Relaxed structures from a DFT study of Mo on Ru's site at the top of the slip by 1/3[1-100] on (0001) in Ru (P63/mmc)

They can include metastable forms and reference structures, such as a clean host or a free molecule. Learned potentials proposed many of the starting structures, and made any amorphous part.

A guest at one site (MoRu119), relaxed in r2SCAN with the slip held:
120
Lattice="8.1128 -4.6839 0 0 9.3679 0 0 0.8743 21.4274" pbc="T T T"
Ru 5.409 -1.562 0.989
Ru 1.353 0.779 0.992
Ru 4.056 0.779 0.992
Ru 6.762 0.781 0.99
Ru 0 3.122 0.995
Ru 2.704 3.123 0.989
Ru 5.408 3.122 0.995
Ru 1.351 5.466 0.991
Ru 4.057 5.466 0.991
Ru 6.759 5.465 0.99
Ru 0 7.806 0.989
Ru 2.704 7.808 0.993
Ru 8.11 -3.119 3.127
Ru 4.053 -0.783 3.135
Ru 6.76 -0.782 3.138
Ru 2.704 1.562 3.145
Ru 5.411 1.565 3.127
Ru 1.345 3.902 3.128
Ru 4.063 3.902 3.128
Ru 6.761 3.902 3.138
Ru 0 6.246 3.136
Ru 2.704 6.246 3.138
Ru 5.409 6.246 3.136
Ru 1.356 8.585 3.135
Ru 2.704 3.129 5.244
Ru 5.408 -1.562 5.255
Ru 1.357 0.782 5.263
Ru 4.051 0.782 5.263
Ru 6.761 0.78 5.251
Ru 0.005 3.12 5.26
Ru 5.404 3.12 5.26
Ru 1.349 5.464 5.251
Ru 4.059 5.464 5.251
Ru 6.76 5.464 5.251
Ru 0 7.805 5.255
Ru 2.704 7.808 5.26
Ru 8.089 -3.119 7.353
Ru 4.047 -0.784 7.364
Ru 6.767 -0.778 7.358
Mo 2.704 1.558 7.42
Ru 5.432 1.565 7.353
Ru 8.108 1.561 7.366
Ru 1.332 3.906 7.354
Ru 4.077 3.906 7.354
Ru 6.755 3.906 7.358
Ru 2.704 6.238 7.354
Ru 5.414 6.245 7.366
Ru 1.362 8.584 7.364
Ru 2.704 3.987 9.648
Ru 6.777 -3.026 9.671
Ru 2.704 -0.68 9.673
Ru 5.408 -0.689 9.664
Ru 8.109 -0.682 9.668
Ru 1.319 1.649 9.686
Ru 4.09 1.649 9.686
Ru 6.745 1.658 9.671
Ru 5.412 4.002 9.668
Ru 1.372 6.341 9.662
Ru 4.037 6.341 9.662
Ru 0 8.679 9.664
Ru 5.406 -2.249 11.769
Ru 8.11 -2.242 11.782
Ru 1.352 0.089 11.778
Ru 4.057 0.089 11.778
Ru 6.759 0.094 11.773
Ru 2.704 2.436 11.769
Ru 5.411 2.441 11.782
Ru 1.355 4.777 11.766
Ru 4.053 4.777 11.766
Ru 6.763 4.778 11.773
Ru 0.003 7.119 11.769
Ru 2.704 7.118 11.776
Ru 6.758 -3.029 13.889
Ru 2.704 -0.687 13.894
Ru 5.409 -0.688 13.89
Ru 1.353 1.655 13.892
Ru 4.056 1.655 13.892
Ru 6.763 1.655 13.889
Ru 0.001 3.999 13.89
Ru 2.704 3.997 13.887
Ru 5.407 3.999 13.89
Ru 1.351 6.337 13.888
Ru 4.058 6.337 13.888
Ru 0 8.68 13.89
Ru 5.409 -2.249 16.036
Ru 1.352 0.093 16.034
Ru 4.057 0.093 16.034
Ru 6.761 0.093 16.034
Ru 0 2.437 16.032
Ru 2.704 2.435 16.032
Ru 5.409 2.437 16.032
Ru 1.352 4.778 16.034
Ru 4.057 4.778 16.034
Ru 6.761 4.777 16.034
Ru 0 7.119 16.036
Ru 2.704 7.12 16.034
Ru 6.761 -3.029 18.166
Ru 2.704 -0.686 18.166
Ru 5.408 -0.687 18.166
Ru 1.353 1.656 18.166
Ru 4.055 1.656 18.166
Ru 6.76 1.655 18.166
Ru 0 3.997 18.166
Ru 2.704 3.996 18.164
Ru 5.408 3.997 18.166
Ru 1.352 6.338 18.166
Ru 4.056 6.338 18.166
Ru 0 8.681 18.166
Ru 5.409 -2.248 20.288
Ru 1.354 0.093 20.287
Ru 4.055 0.093 20.287
Ru 6.762 0.093 20.287
Ru 0 2.436 20.287
Ru 2.704 2.437 20.295
Ru 5.408 2.436 20.287
Ru 1.351 4.777 20.287
Ru 4.057 4.777 20.287
Ru 6.76 4.777 20.287
Ru 0 7.12 20.288
Ru 2.704 7.12 20.286

A guest at one site (MoRu119), relaxed in r2SCAN with the slip held:
120
Lattice="8.1128 -4.6839 0 0 9.3679 0 0 0.8743 21.4274" pbc="T T T"
Ru 5.408 -1.561 0.99
Ru 1.352 0.779 1.003
Ru 4.06 0.775 0.986
Ru 6.76 0.78 0.992
Ru 0.003 3.129 0.985
Ru 2.702 3.129 0.985
Ru 5.409 3.123 0.99
Ru 8.106 3.123 0.985
Ru 1.352 5.464 0.991
Ru 4.057 5.464 0.992
Ru 6.757 5.459 0.986
Ru 2.711 7.807 0.985
Ru 8.107 -3.12 3.131
Ru 4.054 -0.778 3.14
Ru 6.76 -0.782 3.137
Ru 2.71 1.564 3.131
Ru 5.407 1.563 3.138
Ru 1.352 3.901 3.138
Ru 4.057 3.902 3.137
Ru 6.763 3.906 3.14
Ru 0 6.245 3.137
Ru 2.704 6.245 3.137
Ru 5.41 6.246 3.138
Ru 1.352 8.581 3.136
Ru 5.408 -1.56 5.256
Mo 1.352 0.779 5.283
Ru 4.061 0.775 5.261
Ru 6.76 0.78 5.256
Ru 0.001 3.134 5.256
Ru 2.703 3.134 5.256
Ru 5.409 3.124 5.256
Ru 8.102 3.117 5.259
Ru 1.352 5.465 5.252
Ru 4.057 5.464 5.256
Ru 6.756 5.459 5.261
Ru 2.715 7.801 5.259
Ru 8.106 -3.114 7.376
Ru 4.048 -0.779 7.367
Ru 6.757 -0.776 7.359
Ru 2.711 1.57 7.376
Ru 5.408 1.564 7.363
Ru 1.352 3.904 7.36
Ru 4.06 3.908 7.359
Ru 6.769 3.905 7.367
Ru 0 6.239 7.359
Ru 2.704 6.239 7.359
Ru 5.409 6.248 7.363
Ru 1.352 8.564 7.372
Ru 6.752 -3.028 9.676
Ru 2.71 -0.681 9.676
Ru 5.408 -0.689 9.668
Ru 1.352 1.642 9.661
Ru 4.065 1.656 9.676
Ru 6.764 1.656 9.669
Ru 0.001 3.996 9.663
Ru 2.703 3.996 9.663
Ru 5.409 3.995 9.668
Ru 8.107 4.003 9.676
Ru 1.352 6.341 9.667
Ru 4.053 6.34 9.669
Ru 5.407 -2.248 11.772
Ru 1.352 0.094 11.775
Ru 4.057 0.094 11.774
Ru 6.762 0.093 11.769
Ru 0.002 2.436 11.772
Ru 2.703 2.436 11.772
Ru 5.41 2.435 11.772
Ru 1.352 4.778 11.77
Ru 4.055 4.777 11.769
Ru 6.76 4.778 11.774
Ru -0.001 7.119 11.771
Ru 2.705 7.119 11.771
Ru 6.761 -3.029 13.889
Ru 2.705 -0.687 13.89
Ru 5.409 -0.686 13.888
Ru 1.352 1.654 13.887
Ru 4.056 1.655 13.889
Ru 6.761 1.654 13.89
Ru 0 3.998 13.888
Ru 2.704 3.998 13.888
Ru 5.408 3.998 13.888
Ru 8.112 3.997 13.89
Ru 1.352 6.339 13.888
Ru 4.056 6.338 13.89
Ru 5.408 -2.248 16.033
Ru 1.352 0.095 16.034
Ru 4.056 0.094 16.033
Ru 6.761 0.094 16.033
Ru 0.001 2.435 16.032
Ru 2.703 2.435 16.032
Ru 5.409 2.436 16.033
Ru 1.352 4.777 16.032
Ru 4.056 4.777 16.033
Ru 6.761 4.778 16.033
Ru -0.001 7.12 16.033
Ru 2.705 7.12 16.033
Ru 6.762 -3.03 18.166
Ru 2.705 -0.686 18.165
Ru 5.408 -0.687 18.163
Ru 1.352 1.655 18.169
Ru 4.055 1.654 18.166
Ru 6.761 1.655 18.165
Ru 0.001 3.997 18.164
Ru 2.703 3.997 18.164
Ru 5.409 3.997 18.163
Ru 1.352 6.338 18.164
Ru 4.057 6.339 18.165
Ru -0.001 8.682 18.165
Ru 5.408 -2.248 20.285
Ru 1.352 0.095 20.29
Ru 4.056 0.093 20.287
Ru 6.76 0.095 20.284
Ru 0.001 2.436 20.289
Ru 2.704 2.436 20.289
Ru 5.409 2.436 20.285
Ru 1.352 4.777 20.287
Ru 4.057 4.779 20.284
Ru 6.761 4.777 20.287
Ru -0.001 7.119 20.284
Ru 2.705 7.119 20.284

A guest at one site (MoRu119), relaxed in r2SCAN with the slip held:
120
Lattice="8.1128 -4.6839 0 0 9.3679 0 0 0.8743 21.4274" pbc="T T T"
Ru 5.409 -1.56 0.991
Ru 1.345 0.777 0.987
Ru 4.063 0.777 0.987
Ru 6.76 0.779 0.99
Ru 0.002 3.122 0.994
Ru 2.704 3.13 0.987
Ru 5.407 3.122 0.994
Ru 1.353 5.465 0.991
Ru 4.055 5.465 0.991
Ru 6.762 5.463 0.99
Ru -0.001 7.808 0.991
Ru 2.704 7.808 0.992
Ru 8.103 -3.115 3.139
Ru 4.055 -0.793 3.139
Ru 6.761 -0.781 3.14
Mo 2.704 1.562 3.141
Ru 5.419 1.568 3.139
Ru 1.341 3.908 3.139
Ru 4.068 3.908 3.139
Ru 6.761 3.903 3.14
Ru 0 6.245 3.141
Ru 2.704 6.245 3.14
Ru 5.408 6.245 3.141
Ru 1.353 8.575 3.139
Ru 5.409 -1.559 5.261
Ru 1.346 0.776 5.265
Ru 4.062 0.776 5.265
Ru 6.759 0.779 5.262
Ru 0.002 3.123 5.26
Ru 2.704 3.129 5.262
Ru 5.407 3.123 5.26
Ru 1.354 5.466 5.261
Ru 4.055 5.466 5.261
Ru 6.762 5.463 5.262
Ru 0 7.809 5.261
Ru 2.704 7.807 5.258
Ru 2.704 1.565 7.349
Ru 8.103 -3.119 7.371
Ru 4.052 -0.788 7.374
Ru 6.761 -0.783 7.363
Ru 5.418 1.565 7.371
Ru 8.112 1.563 7.363
Ru 1.348 3.905 7.374
Ru 4.06 3.905 7.374
Ru 6.76 3.901 7.363
Ru 2.704 6.246 7.361
Ru 5.41 6.246 7.363
Ru 1.357 8.58 7.374
Ru 6.76 -3.03 9.667
Ru 2.704 -0.688 9.673
Ru 5.409 -0.686 9.67
Ru 1.353 1.654 9.665
Ru 4.055 1.654 9.665
Ru 6.761 1.654 9.667
Ru 0.001 3.999 9.668
Ru 2.704 3.995 9.667
Ru 5.408 3.999 9.668
Ru 8.112 3.997 9.67
Ru 1.352 6.34 9.667
Ru 4.057 6.34 9.667
Ru 5.408 -2.249 11.772
Ru 1.352 0.094 11.771
Ru 4.057 0.094 11.771
Ru 6.761 0.094 11.772
Ru 0.001 2.436 11.769
Ru 2.704 2.435 11.767
Ru 5.407 2.436 11.769
Ru 1.352 4.778 11.771
Ru 4.056 4.778 11.771
Ru 6.761 4.778 11.772
Ru 0 7.119 11.772
Ru 2.704 7.119 11.771
Ru 6.761 -3.029 13.887
Ru 2.704 -0.686 13.888
Ru 5.408 -0.687 13.888
Ru 1.354 1.656 13.887
Ru 4.055 1.656 13.887
Ru 6.76 1.655 13.887
Ru 0.001 3.996 13.888
Ru 2.704 3.996 13.888
Ru 5.408 3.996 13.888
Ru 1.351 6.339 13.888
Ru 4.057 6.339 13.888
Ru 0 8.681 13.888
Ru 5.409 -2.248 16.032
Ru 1.353 0.093 16.032
Ru 4.056 0.093 16.032
Ru 6.761 0.093 16.031
Ru 0.001 2.436 16.032
Ru 2.704 2.436 16.036
Ru 5.408 2.436 16.032
Ru 1.351 4.777 16.032
Ru 4.057 4.777 16.032
Ru 6.761 4.777 16.031
Ru 0 7.12 16.032
Ru 2.704 7.12 16.03
Ru 6.76 -3.029 18.162
Ru 2.704 -0.686 18.163
Ru 5.409 -0.687 18.162
Ru 1.353 1.655 18.165
Ru 4.056 1.655 18.165
Ru 6.761 1.655 18.162
Ru 0.001 3.996 18.164
Ru 2.704 3.997 18.165
Ru 5.407 3.996 18.164
Ru 1.352 6.339 18.162
Ru 4.057 6.339 18.162
Ru 0 8.681 18.162
Ru 5.409 -2.248 20.285
Ru 8.11 -2.244 20.282
Ru 1.355 0.089 20.282
Ru 4.053 0.089 20.282
Ru 6.761 0.093 20.285
Ru 2.704 2.436 20.297
Ru 5.412 2.44 20.282
Ru 1.347 4.778 20.282
Ru 4.062 4.778 20.282
Ru 6.76 4.777 20.285
Ru 0 7.12 20.285
Ru 2.704 7.119 20.284

A guest at one site (MoRu119), relaxed in r2SCAN with the slip held:
120
Lattice="8.1128 -4.6839 0 0 9.3679 0 0 0.8743 21.4274" pbc="T T T"
Ru 5.409 -1.562 0.994
Mo 1.352 0.781 0.99
Ru 4.067 0.774 0.994
Ru 6.761 0.781 0.994
Ru 0.001 3.135 0.995
Ru 2.703 3.135 0.995
Ru 5.408 3.122 0.994
Ru 8.102 3.118 0.994
Ru 1.352 5.465 0.994
Ru 4.056 5.465 0.994
Ru 6.75 5.458 0.994
Ru 2.715 7.802 0.994
Ru 8.107 -3.12 3.147
Ru 4.054 -0.779 3.14
Ru 6.76 -0.782 3.142
Ru 2.71 1.564 3.147
Ru 5.408 1.562 3.144
Ru 1.352 3.902 3.14
Ru 4.057 3.902 3.142
Ru 6.763 3.905 3.14
Ru 0 6.246 3.143
Ru 2.704 6.246 3.143
Ru 5.409 6.246 3.144
Ru 1.352 8.58 3.148
Ru 5.409 -1.561 5.26
Ru 1.352 0.78 5.255
Ru 4.059 0.776 5.265
Ru 6.761 0.78 5.262
Ru 0.003 3.127 5.265
Ru 2.702 3.127 5.265
Ru 5.408 3.123 5.26
Ru 8.106 3.122 5.266
Ru 1.352 5.467 5.26
Ru 4.056 5.464 5.262
Ru 6.758 5.46 5.265
Ru 2.711 7.806 5.266
Ru 4.055 -0.78 7.366
Ru 6.76 -0.781 7.366
Ru 0 1.563 7.364
Ru 2.705 1.563 7.364
Ru 5.409 1.561 7.367
Ru 8.112 1.561 7.366
Ru 1.352 3.904 7.363
Ru 4.057 3.903 7.366
Ru 6.762 3.904 7.366
Ru 2.705 6.245 7.366
Ru 5.408 6.245 7.367
Ru 1.352 8.583 7.363
Ru 6.761 -3.029 9.666
Ru 2.705 -0.686 9.667
Ru 5.409 -0.687 9.666
Ru 1.352 1.653 9.662
Ru 4.056 1.655 9.666
Ru 6.76 1.655 9.668
Ru 0 3.997 9.667
Ru 2.704 3.997 9.667
Ru 5.408 3.997 9.666
Ru 1.352 6.339 9.668
Ru 4.057 6.339 9.668
Ru 0 8.682 9.667
Ru 5.409 -2.248 11.769
Ru 1.352 0.094 11.771
Ru 4.056 0.094 11.77
Ru 6.761 0.093 11.769
Ru 0.002 2.435 11.769
Ru 2.703 2.435 11.769
Ru 5.408 2.436 11.769
Ru 1.352 4.777 11.769
Ru 4.056 4.777 11.769
Ru 6.761 4.778 11.77
Ru 0 7.12 11.77
Ru 2.705 7.12 11.77
Ru 6.761 -3.03 13.887
Ru 2.705 -0.686 13.887
Ru 5.409 -0.687 13.885
Ru 1.352 1.655 13.89
Ru 4.056 1.654 13.887
Ru 6.76 1.655 13.886
Ru 0.001 3.997 13.887
Ru 2.703 3.997 13.887
Ru 5.408 3.997 13.885
Ru 1.352 6.339 13.886
Ru 4.057 6.339 13.886
Ru -0.001 8.682 13.887
Ru 5.408 -2.248 16.029
Ru 1.352 0.093 16.032
Ru 4.056 0.094 16.03
Ru 6.76 0.094 16.029
Ru 0 2.436 16.032
Ru 2.704 2.436 16.032
Ru 5.409 2.436 16.029
Ru 1.352 4.777 16.03
Ru 4.057 4.778 16.029
Ru 6.761 4.777 16.03
Ru -0.001 7.119 16.029
Ru 2.705 7.119 16.029
Ru 6.758 -3.034 18.158
Ru 2.711 -0.687 18.158
Ru 5.409 -0.687 18.163
Ru 4.059 1.65 18.158
Ru 1.352 1.655 18.172
Ru 6.761 1.655 18.162
Ru 0.003 4.002 18.158
Ru 2.701 4.002 18.158
Ru 5.408 3.997 18.163
Ru 8.107 3.997 18.158
Ru 1.352 6.339 18.163
Ru 4.057 6.339 18.162
Ru 5.409 -2.247 20.285
Ru 8.107 -2.245 20.283
Ru 1.352 0.086 20.282
Ru 4.055 0.094 20.289
Ru 6.76 0.093 20.285
Ru 2.71 2.439 20.283
Ru 5.408 2.437 20.285
Ru 1.352 4.777 20.289
Ru 4.057 4.777 20.285
Ru 6.762 4.778 20.289
Ru 0.001 7.119 20.284
Ru 2.703 7.119 20.284

A guest at one site (MoRu119), relaxed in r2SCAN with the slip held:
120
Lattice="8.1128 -4.6839 0 0 9.3679 0 0 0.8743 21.4274" pbc="T T T"
Ru 5.409 -1.561 0.997
Ru 1.352 0.78 0.987
Ru 4.06 0.776 1.003
Ru 6.761 0.78 0.998
Ru 0.003 3.128 1.002
Ru 2.701 3.128 1.002
Ru 5.408 3.123 0.997
Ru 8.106 3.122 1.003
Ru 1.352 5.465 0.997
Ru 4.057 5.464 0.998
Ru 6.757 5.46 1.003
Ru 2.711 7.806 1.003
Ru 4.056 -0.78 3.143
Ru 6.76 -0.78 3.144
Ru 0.001 1.562 3.14
Ru 2.704 1.562 3.14
Ru 5.41 1.561 3.144
Ru 8.112 1.56 3.143
Ru 1.352 3.902 3.143
Ru 4.057 3.904 3.144
Ru 6.762 3.904 3.143
Ru 2.705 6.244 3.143
Ru 5.407 6.245 3.144
Ru 1.352 8.587 3.141
Ru 5.409 -1.561 5.26
Ru 1.352 0.781 5.256
Ru 4.055 0.78 5.259
Ru 6.76 0.781 5.259
Ru 0 3.123 5.259
Ru 2.704 3.123 5.259
Ru 5.409 3.123 5.26
Ru 1.352 5.465 5.259
Ru 4.057 5.464 5.259
Ru 6.762 5.464 5.259
Ru 0 7.806 5.258
Ru 2.705 7.806 5.258
Ru 4.056 -0.78 7.362
Ru 6.761 -0.78 7.363
Ru 0.002 1.56 7.364
Ru 2.702 1.56 7.364
Ru 5.408 1.561 7.362
Ru 1.352 3.905 7.362
Ru 4.056 3.904 7.363
Ru 6.761 3.904 7.362
Ru 0 6.245 7.361
Ru 2.705 6.245 7.361
Ru 5.409 6.245 7.362
Ru 1.352 8.586 7.361
Ru 6.76 -3.03 9.664
Ru 2.704 -0.686 9.663
Ru 5.409 -0.687 9.662
Ru 1.352 1.657 9.671
Ru 4.057 1.653 9.664
Ru 6.761 1.656 9.664
Ru 0.001 3.996 9.664
Ru 2.704 3.996 9.664
Ru 5.408 3.997 9.662
Ru 1.352 6.338 9.663
Ru 4.056 6.34 9.664
Ru 0.001 8.682 9.663
Ru 5.408 -2.248 11.766
Ru 1.352 0.094 11.769
Ru 4.056 0.094 11.767
Ru 6.76 0.094 11.765
Ru 0.001 2.435 11.77
Ru 2.704 2.435 11.77
Ru 5.409 2.436 11.766
Ru 1.352 4.777 11.767
Ru 4.057 4.778 11.765
Ru 6.761 4.778 11.767
Ru 0 7.119 11.766
Ru 2.704 7.119 11.766
Ru 6.758 -3.034 13.88
Ru 2.71 -0.686 13.879
Ru 5.409 -0.687 13.884
Ru 4.059 1.65 13.88
Ru 1.352 1.655 13.896
Ru 6.76 1.655 13.884
Ru 0.003 4.002 13.879
Ru 2.701 4.002 13.879
Ru 5.408 3.997 13.884
Ru 8.107 3.998 13.879
Ru 1.352 6.339 13.884
Ru 4.057 6.339 13.884
Ru 5.409 -2.247 16.03
Ru 8.107 -2.244 16.026
Ru 1.352 0.086 16.026
Ru 4.055 0.095 16.033
Ru 6.76 0.093 16.031
Ru 2.711 2.44 16.026
Ru 5.408 2.437 16.03
Ru 1.352 4.776 16.033
Ru 4.058 4.777 16.031
Ru 6.763 4.779 16.033
Ru 0.001 7.119 16.03
Ru 2.703 7.119 16.03
Ru 6.751 -3.036 18.166
Ru 2.715 -0.692 18.165
Ru 5.409 -0.687 18.166
Ru 4.067 1.648 18.166
Mo 1.352 1.655 18.165
Ru 6.761 1.655 18.166
Ru 0.001 4.009 18.166
Ru 2.703 4.009 18.166
Ru 5.408 3.997 18.166
Ru 8.102 3.992 18.165
Ru 1.352 6.34 18.167
Ru 4.056 6.339 18.166
Ru 5.409 -2.247 20.292
Ru 8.107 -2.245 20.295
Ru 1.352 0.086 20.295
Ru 4.055 0.095 20.289
Ru 6.76 0.093 20.291
Ru 2.71 2.439 20.295
Ru 5.408 2.437 20.292
Ru 1.352 4.777 20.289
Ru 4.058 4.777 20.291
Ru 6.762 4.779 20.289
Ru 0.001 7.12 20.292
Ru 2.703 7.12 20.292
